Relaxed structures: P63/mmc MoTe2(0001) on R-3m RbHoSe2(0001)

8 cells of MoTe2(0001) on 6 of RbHoSe2(0001), with [11-20] along [1-100]; the film is strained by +2.0% and +2.0% in the plane and −1.4% along its normal. The learned potential PET-MAD placed the film on the substrate, for up to three pairs of terminations. DFT then relaxed up to 6 Å on each side of the interface, with the rest of the substrate held and the rest of the film rigid, and the same atoms of each slab alone.

The interface (18 Ho, 32 Mo, 18 Rb, 36 Se and 64 Te atoms), relaxed in r2SCAN+rVV10:
168
Lattice="-6.2643 -3.6167 0 6.2643 -10.85 0 0 0 64" pbc="T T F"
Rb 2.071 -10.864 6.523
Rb -0.017 -7.248 6.523
Rb -2.105 -3.631 6.523
Se -0.012 -12.063 8.645
Se -2.1 -8.447 8.645
Se 2.098 -8.434 8.64
Se -4.188 -4.83 8.645
Se 0.01 -4.817 8.64
Se -2.079 -1.201 8.64
Ho -0.02 -9.656 10.214
Ho 4.189 -9.64 10.206
Ho -2.108 -6.039 10.214
Ho 2.1 -6.023 10.206
Ho -4.196 -2.423 10.214
Ho 0.012 -2.407 10.206
Se 2.088 -10.85 11.789
Se 0 -7.233 11.789
Se 4.176 -7.233 11.789
Se -2.088 -3.617 11.789
Se 2.088 -3.617 11.789
Se 0 0 11.789
Rb 0 -12.056 14.186
Rb -2.088 -8.439 14.186
Rb 2.088 -8.439 14.186
Rb -4.176 -4.822 14.186
Rb 0 -4.822 14.186
Rb -2.088 -1.206 14.186
Se 0 -9.645 16.583
Se 4.176 -9.645 16.583
Se -2.088 -6.028 16.583
Se 2.088 -6.028 16.583
Se -4.176 -2.411 16.583
Se 0 -2.411 16.583
Ho 2.088 -10.85 18.135
Ho 0 -7.233 18.135
Ho 4.176 -7.233 18.135
Ho -2.088 -3.617 18.135
Ho 2.088 -3.617 18.135
Ho 0 0 18.135
Se 0 -12.056 19.687
Se -2.088 -8.439 19.687
Se 2.088 -8.439 19.687
Se -4.176 -4.822 19.687
Se 0 -4.822 19.687
Se -2.088 -1.206 19.687
Rb 0 -9.645 22.085
Rb 4.176 -9.645 22.085
Rb -2.088 -6.028 22.085
Rb 2.088 -6.028 22.085
Rb -4.176 -2.411 22.085
Rb 0 -2.411 22.085
Se 0.003 -14.459 24.465
Se -2.083 -10.852 24.469
Se 2.076 -10.856 24.477
Se -4.167 -7.229 24.451
Se -0.003 -7.239 24.464
Se -2.09 -3.615 24.461
Ho -0.024 -12.072 26.048
Ho 4.193 -12.044 26.032
Ho -2.107 -8.442 26.032
Ho 2.103 -8.43 26.035
Ho -4.181 -4.83 26.027
Ho 0.021 -4.812 26.015
Se -0.023 -9.636 27.549
Se 0.028 -2.402 27.54
Se 4.172 -9.647 27.585
Se -2.086 -6.025 27.552
Se 2.098 -6.014 27.557
Se -4.171 -2.433 27.555
Rb 1.966 -10.909 29.705
Rb 0.016 -7.205 29.737
Rb -1.986 -3.598 29.727
Te -0.192 -12.44 33.116
Te -0.191 -8.841 33.13
Te -3.33 -7.011 33.085
Te 2.938 -7.02 33.099
Te -0.2 -5.196 33.11
Te -3.353 -3.384 33.143
Te -0.2 -1.582 33.103
Te 2.955 -10.625 33.168
Mo 1.876 -12.43 34.9
Mo -1.249 -10.644 34.876
Mo 5.051 -10.629 34.892
Mo 1.896 -8.803 34.887
Mo -1.252 -7.012 34.858
Mo -4.381 -5.221 34.868
Mo 1.903 -5.203 34.855
Mo -1.242 -3.383 34.87
Te -0.206 -8.818 36.634
Te -3.327 -7.019 36.632
Te 2.933 -6.998 36.645
Te -0.193 -5.206 36.619
Te -3.332 -3.407 36.639
Te -0.201 -12.431 36.666
Te 2.945 -10.62 36.654
Te -0.189 -1.599 36.65
Te 1.887 -12.442 40.099
Te -1.245 -10.634 40.099
Te 5.019 -10.634 40.099
Te 1.887 -8.825 40.099
Te -1.245 -7.017 40.099
Te -4.377 -5.209 40.099
Te 1.887 -5.209 40.099
Te -1.245 -3.401 40.099
Mo -0.203 -12.443 41.874
Mo 2.929 -10.635 41.874
Mo -0.204 -8.827 41.874
Mo -3.336 -7.018 41.874
Mo 2.929 -7.018 41.874
Mo -0.203 -5.21 41.874
Mo -3.336 -3.402 41.874
Mo -0.204 -1.593 41.874
Te 1.886 -12.444 43.647
Te -1.246 -10.636 43.647
Te 5.018 -10.636 43.647
Te 1.886 -8.827 43.647
Te -1.247 -7.019 43.647
Te -4.379 -5.211 43.647
Te 1.886 -5.211 43.647
Te -1.247 -3.402 43.647
Te -0.205 -12.44 47.102
Te 2.927 -10.632 47.102
Te -0.205 -8.823 47.102
Te -3.337 -7.015 47.102
Te 2.927 -7.015 47.102
Te -0.205 -5.207 47.102
Te -3.337 -3.398 47.102
Te -0.205 -1.59 47.102
Mo 1.884 -12.44 48.877
Mo -1.248 -10.632 48.877
Mo 5.016 -10.632 48.877
Mo 1.884 -8.823 48.877
Mo -1.248 -7.015 48.877
Mo -4.38 -5.207 48.877
Mo 1.884 -5.207 48.877
Mo -1.248 -3.398 48.877
Te -0.204 -12.443 50.651
Te 2.928 -10.635 50.651
Te -0.204 -8.826 50.651
Te -3.337 -7.018 50.651
Te 2.928 -7.018 50.651
Te -0.204 -5.21 50.651
Te -3.337 -3.401 50.651
Te -0.204 -1.593 50.651
Te 1.887 -12.449 54.035
Te -1.245 -10.641 54.035
Te 5.019 -10.641 54.035
Te 1.887 -8.832 54.035
Te -1.245 -7.024 54.035
Te -4.377 -5.216 54.035
Te 1.887 -5.216 54.035
Te -1.245 -3.407 54.035
Mo -0.203 -12.447 55.804
Mo 2.93 -10.638 55.804
Mo -0.203 -8.83 55.804
Mo -3.335 -7.022 55.804
Mo 2.93 -7.022 55.804
Mo -0.203 -5.213 55.804
Mo -3.335 -3.405 55.804
Mo -0.203 -1.597 55.804
Te 1.889 -12.449 57.572
Te -1.244 -10.64 57.572
Te 5.021 -10.64 57.572
Te 1.889 -8.832 57.572
Te -1.244 -7.024 57.572
Te -4.376 -5.215 57.572
Te 1.889 -5.215 57.572
Te -1.244 -3.407 57.572

The strained slab of P63/mmc MoTe2(0001) alone (32 Mo and 64 Te atoms), relaxed in r2SCAN+rVV10:
96
Lattice="-6.2643 -3.6167 0 6.2643 -10.85 0 0 0 38.4" pbc="T T F"
Te -0.201 -12.443 7.005
Te 2.932 -10.635 7.005
Te -0.2 -8.826 7.004
Te -3.332 -7.017 7.005
Te 2.932 -7.018 7.005
Te -0.2 -5.209 7.005
Te -3.332 -3.401 7.004
Te -0.2 -1.593 7.005
Mo 1.887 -12.44 8.774
Mo -1.245 -10.631 8.774
Mo 5.019 -10.631 8.775
Mo 1.887 -8.823 8.775
Mo -1.244 -7.015 8.774
Mo -4.377 -5.206 8.775
Mo 1.888 -5.206 8.774
Mo -1.245 -3.398 8.774
Te -0.202 -12.439 10.545
Te 2.931 -10.631 10.545
Te -0.202 -8.823 10.545
Te -3.333 -7.014 10.545
Te 2.931 -7.015 10.544
Te -0.201 -5.206 10.544
Te -3.333 -3.398 10.545
Te -0.201 -1.59 10.544
Te 1.888 -12.445 13.923
Te -1.244 -10.636 13.923
Te 5.021 -10.636 13.923
Te 1.888 -8.828 13.923
Te -1.244 -7.02 13.923
Te -4.376 -5.212 13.923
Te 1.889 -5.212 13.923
Te -1.244 -3.403 13.923
Mo -0.202 -12.446 15.697
Mo 2.93 -10.638 15.697
Mo -0.202 -8.83 15.697
Mo -3.334 -7.021 15.697
Mo 2.93 -7.021 15.697
Mo -0.202 -5.213 15.697
Mo -3.334 -3.404 15.697
Mo -0.202 -1.596 15.697
Te 1.887 -12.447 17.471
Te -1.245 -10.638 17.471
Te 5.019 -10.638 17.471
Te 1.887 -8.83 17.471
Te -1.245 -7.022 17.471
Te -4.377 -5.213 17.471
Te 1.887 -5.213 17.471
Te -1.245 -3.405 17.471
Te -0.204 -12.443 20.926
Te 2.928 -10.634 20.926
Te -0.204 -8.826 20.926
Te -3.336 -7.018 20.926
Te 2.928 -7.018 20.926
Te -0.204 -5.209 20.926
Te -3.336 -3.401 20.926
Te -0.204 -1.593 20.926
Mo 1.885 -12.443 22.7
Mo -1.247 -10.634 22.7
Mo 5.018 -10.635 22.7
Mo 1.885 -8.826 22.7
Mo -1.247 -7.018 22.7
Mo -4.379 -5.21 22.7
Mo 1.885 -5.21 22.7
Mo -1.247 -3.401 22.7
Te -0.203 -12.446 24.475
Te 2.929 -10.638 24.475
Te -0.203 -8.829 24.475
Te -3.335 -7.021 24.475
Te 2.929 -7.021 24.475
Te -0.203 -5.213 24.475
Te -3.335 -3.404 24.475
Te -0.203 -1.596 24.475
Te 1.888 -12.452 27.859
Te -1.244 -10.643 27.859
Te 5.02 -10.643 27.859
Te 1.888 -8.835 27.859
Te -1.244 -7.027 27.859
Te -4.376 -5.218 27.859
Te 1.888 -5.218 27.859
Te -1.244 -3.41 27.859
Mo -0.201 -12.449 29.628
Mo 2.931 -10.641 29.628
Mo -0.201 -8.833 29.628
Mo -3.333 -7.024 29.628
Mo 2.931 -7.024 29.628
Mo -0.201 -5.216 29.628
Mo -3.333 -3.408 29.628
Mo -0.201 -1.599 29.628
Te 1.89 -12.451 31.396
Te -1.242 -10.643 31.396
Te 5.022 -10.643 31.396
Te 1.89 -8.835 31.396
Te -1.242 -7.026 31.396
Te -4.375 -5.218 31.396
Te 1.89 -5.218 31.396
Te -1.242 -3.41 31.396
